Relaxed crystal structures

KAu2As (I41/amd), relaxed in r2SCAN+rVV10:
{"group": "I4_1/amd", "origin": 2, "cell": {"a": 5.579, "c": 15.991}, "sites": [["As", "4a", 0, 0.75, 0.125], ["K", "4b", 0, 0.25, 0.375], ["Au", "8c", 0, 0, 0]]}

KBiAs (C2/m), relaxed in r2SCAN+rVV10:
{"group": "C2/m", "cell": {"a": 15.156, "b": 4.062, "c": 6.766, "beta": 96.82}, "sites": [["Bi", "4i", 0.0332, 0, 0.2226], ["As", "4i", 0.1517, 0.5, 0.2082], ["K", "4i", 0.1753, 0.5, 0.7156]]}

Cs2KAs (P21/m), relaxed in r2SCAN+rVV10:
{"group": "P2_1/m", "cell": {"a": 5.94, "b": 5.913, "c": 8.633, "beta": 90.39}, "sites": [["K", "2e", 0.7726, 0.25, 0.0008], ["Cs", "2e", 0.7686, 0.25, 0.4998], ["As", "2e", 0.2651, 0.25, 0.2223], ["Cs", "2e", 0.2837, 0.25, 0.7801]]}
